Relaxed crystal structures

CoNiAlSi2 (P3m1), relaxed in r2SCAN:
{"group": "P3m1", "cell": {"a": 3.846, "c": 4.761}, "sites": [["Si", "1a", 0, 0, 0], ["Ni", "1b", "1/3", "2/3", 0.1774], ["Co", "1c", "2/3", "1/3", 0.8758], ["Si", "1b", "1/3", "2/3", 0.6747], ["Al", "1c", "2/3", "1/3", 0.3847]]}

Ni2Al2Ge (P3m1), relaxed in r2SCAN:
{"group": "P3m1", "cell": {"a": 4.028, "c": 4.779}, "sites": [["Al", "1a", 0, 0, 0], ["Ni", "1b", "1/3", "2/3", 0.1499], ["Ni", "1c", "2/3", "1/3", 0.8538], ["Ge", "1b", "1/3", "2/3", 0.6467], ["Al", "1c", "2/3", "1/3", 0.3544]]}

Ni3Ga3Al (Ia-3d), relaxed in r2SCAN:
{"group": "Ia-3d", "cell": {"a": 11.323}, "sites": [["Al", "16a", 0, 0, 0], ["Ga", "48f", 0.0117, 0, 0.25], ["Ni", "48g", 0.125, 0.3673, 0.8827]]}

Co3AlSi3 (Ia-3d), relaxed in r2SCAN:
{"group": "Ia-3d", "cell": {"a": 10.854}, "sites": [["Al", "16a", 0, 0, 0], ["Si", "48f", 0.0093, 0, 0.25], ["Co", "48g", 0.125, 0.371, 0.879]]}

Ni6Zn3Al2Ge3 (Ia-3), relaxed in r2SCAN:
{"group": "Ia-3", "cell": {"a": 11.297}, "sites": [["Al", "8a", 0, 0, 0], ["Al", "8b", 0.25, 0.25, 0.25], ["Zn", "24d", 0.015, 0, 0.25], ["Ge", "24d", 0.2399, 0, 0.25], ["Ni", "48e", 0.1255, 0.3647, 0.8815]]}

Ni3Ga3Al (I41/acd), relaxed in r2SCAN:
{"group": "I4_1/acd", "origin": 2, "cell": {"a": 11.325, "c": 11.337}, "sites": [["Ga", "16c", 0, 0, 0], ["Al", "16e", 0.0091, 0, 0.25], ["Ga", "16e", 0.2381, 0, 0.25], ["Ga", "16d", 0, 0.25, 0.0118], ["Ni", "32g", 0.1241, 0.3679, 0.8812], ["Ni", "16f", 0.1326, 0.3826, 0.125]]}
